Relaxed structures: C2/c YNbO4(22-1) on P63/mmc GaSe(0001)

1 cell of YNbO4(22-1) on 4 of GaSe(0001), with [1-10] along [1-100]; the film is strained by +0.8% and −1.7% in the plane and +1.0% along its normal. The learned potential PET-MAD placed the film on the substrate, for up to three pairs of terminations. DFT then relaxed up to 6 Å on each side of the interface, with the rest of the substrate held and the rest of the film rigid, and the same atoms of each slab alone.

The interface (24 Ga, 14 Nb, 56 O, 24 Se and 14 Y atoms), relaxed in r2SCAN+rVV10:
132
Lattice="0 6.5082 0 -7.515 0 0 0 0 57.6" pbc="T T F"
Se -3.759 2.173 6.796
Se -0.001 2.173 6.796
Se -5.637 5.427 6.796
Se -1.88 5.427 6.796
Ga -5.638 1.087 7.96
Ga -1.881 1.087 7.96
Ga -3.76 4.341 7.96
Ga -0.002 4.341 7.96
Ga -5.635 1.084 10.4
Ga -1.878 1.084 10.4
Ga -7.514 4.339 10.4
Ga -3.756 4.339 10.4
Se -3.758 2.169 11.562
Se 0 2.169 11.562
Se -5.636 5.423 11.562
Se -1.879 5.423 11.562
Se -5.636 1.085 14.821
Se -1.879 1.085 14.821
Se -3.758 4.339 14.821
Se 0 4.339 14.821
Ga -3.758 2.169 15.981
Ga 0 2.169 15.981
Ga -5.636 5.423 15.981
Ga -1.879 5.423 15.981
Ga -3.758 2.169 18.414
Ga 0 2.169 18.414
Ga -5.636 5.423 18.414
Ga -1.879 5.423 18.414
Se -5.636 1.085 19.573
Se -1.879 1.085 19.573
Se -3.758 4.339 19.573
Se 0 4.339 19.573
Se -3.758 2.169 22.833
Se 0 2.169 22.833
Se -5.636 5.423 22.833
Se -1.879 5.423 22.833
Ga -5.638 1.083 23.987
Ga -1.882 1.086 24.005
Ga -3.753 4.331 23.974
Ga 0 4.352 23.993
Ga -5.659 1.078 26.417
Ga -7.51 4.346 26.425
Ga -3.745 4.339 26.389
Ga -1.879 1.078 26.454
Se -7.513 2.202 27.569
Se -3.792 2.165 27.583
Se -5.589 5.4 27.561
Se -1.898 5.408 27.586
O -7.358 0.081 29.439
O -2.085 1.551 30.47
O -0.146 3.964 30.516
O -3.457 4.125 30.648
Nb -1.802 3.251 31.086
Nb -7.411 6.324 31.145
Y -5.604 3.304 31.23
Y -3.519 6.386 31.198
O -5.656 5.55 31.534
O -6.964 1.544 31.83
O -1.61 5.687 31.878
O -4.067 1.854 32.297
O -1.568 3.134 32.939
O -5.921 3.588 33.392
O -3.86 5.917 33.416
O -7.278 6.086 33.77
Nb -5.579 5.315 34.032
Nb -3.722 1.767 34.148
Y -7.479 1.894 34.074
Y -1.821 5.095 34.148
O -2.052 0.946 34.542
O -5.406 1.117 34.772
O -3.468 3.478 34.812
O -0.318 3.791 35.364
O -5.325 5.141 35.849
O -0.214 1.334 36.419
O -2.248 5.486 36.386
O -3.624 1.481 36.667
Nb -1.922 0.696 37.006
Y -5.692 0.516 37.123
Y -3.819 3.834 37.075
Nb -0.074 3.652 37.195
O -5.886 2.87 37.53
O -1.784 3.017 37.78
O -7.259 5.37 37.812
O -4.18 5.719 38.35
O -1.669 0.541 38.836
O -6.107 0.886 39.373
O -4.073 3.241 39.406
O -7.483 3.389 39.654
Nb -5.78 2.604 39.992
Y -2.036 2.424 40.11
Y -0.163 5.742 40.062
Nb -3.933 5.56 40.181
O -2.229 4.778 40.517
O -3.603 0.77 40.798
O -5.642 4.924 40.767
O -0.524 1.119 41.337
O -5.527 2.448 41.822
O -2.451 2.793 42.36
O -0.416 5.149 42.393
O -3.826 5.296 42.64
Y -4.022 1.141 43.048
Nb -2.124 4.512 42.979
Y -5.894 4.331 43.096
Nb -0.276 0.96 43.168
O -6.088 0.177 43.503
O -1.986 0.324 43.753
O -7.462 2.678 43.785
O -4.382 3.026 44.324
O -1.871 4.356 44.809
O -4.298 0.537 45.394
O -6.267 4.694 45.36
O -0.15 0.7 45.639
Y -0.388 3.063 46.032
Nb -5.983 6.402 46.008
Nb -4.122 2.837 46.135
Y -2.224 6.264 46.1
O -2.431 2.068 46.375
O -5.859 2.248 46.741
O -3.771 4.566 46.766
O -0.651 5.003 47.281
O -5.626 6.301 47.86
O -2.744 0.108 48.349
O -0.623 2.47 48.352
O -4.059 2.611 48.628
Y -6.205 1.762 48.928
Y -4.101 4.848 48.907
Nb -2.34 1.811 49.114
Nb -0.402 4.891 49.132
O -6.245 4.016 49.565
O -0.061 0.081 49.745
O -2.065 4.219 49.737
O -2.5 1.507 50.801

The strained slab of C2/c YNbO4(22-1) alone (14 Nb, 56 O and 14 Y atoms), relaxed in r2SCAN+rVV10:
84
Lattice="0 6.5082 0 -7.515 0 0 0 0 34.56" pbc="T T F"
O -7.238 0.127 6.574
O -2.114 1.559 7.642
O -0.139 3.951 7.666
O -3.459 4.136 7.814
Nb -1.799 3.259 8.253
Nb -7.388 6.34 8.262
Y -3.511 6.391 8.43
Y -5.614 3.309 8.454
O -5.657 5.551 8.745
O -6.966 1.543 9.016
O -1.587 5.689 9.034
O -4.073 1.863 9.503
O -1.56 3.143 10.107
O -5.928 3.591 10.602
O -3.852 5.917 10.62
O -7.282 6.091 10.992
Nb -5.586 5.325 11.231
Y -7.487 1.891 11.264
Y -1.811 5.095 11.334
Nb -3.724 1.77 11.355
O -2.051 0.95 11.734
O -5.409 1.116 11.97
O -3.459 3.479 12.008
O -0.326 3.787 12.56
O -5.325 5.142 13.045
O -0.214 1.334 13.615
O -2.248 5.487 13.582
O -3.624 1.482 13.863
Nb -1.922 0.697 14.201
Y -5.692 0.517 14.319
Y -3.819 3.834 14.271
Nb -0.074 3.653 14.391
O -5.885 2.871 14.726
O -1.783 3.017 14.976
O -7.259 5.371 15.008
O -4.18 5.72 15.546
O -1.669 0.541 16.032
O -6.107 0.886 16.569
O -4.072 3.242 16.602
O -7.483 3.389 16.849
Nb -5.78 2.605 17.188
Y -2.035 2.424 17.305
Y -0.163 5.742 17.258
Nb -3.933 5.561 17.377
O -2.229 4.779 17.712
O -3.603 0.77 17.994
O -5.642 4.925 17.962
O -0.524 1.119 18.533
O -5.527 2.449 19.018
O -2.45 2.794 19.556
O -0.416 5.15 19.588
O -3.826 5.297 19.836
Y -4.021 1.142 20.244
Nb -2.124 4.512 20.175
Y -5.894 4.332 20.292
Nb -0.276 0.96 20.364
O -6.088 0.178 20.699
O -1.986 0.325 20.949
O -7.462 2.678 20.981
O -4.382 3.027 21.52
O -1.871 4.357 22.005
O -4.298 0.538 22.589
O -6.267 4.695 22.556
O -0.15 0.701 22.835
Y -0.388 3.064 23.227
Nb -5.983 6.402 23.204
Nb -4.121 2.838 23.331
Y -2.224 6.265 23.296
O -2.43 2.068 23.57
O -5.859 2.248 23.937
O -3.771 4.566 23.962
O -0.651 5.004 24.476
O -5.626 6.302 25.056
O -2.744 0.108 25.544
O -0.623 2.471 25.548
O -4.059 2.611 25.824
Y -6.205 1.762 26.124
Y -4.1 4.848 26.103
Nb -2.34 1.811 26.31
Nb -0.402 4.891 26.328
O -6.245 4.017 26.761
O -0.061 0.082 26.94
O -2.065 4.22 26.933
O -2.5 1.508 27.997
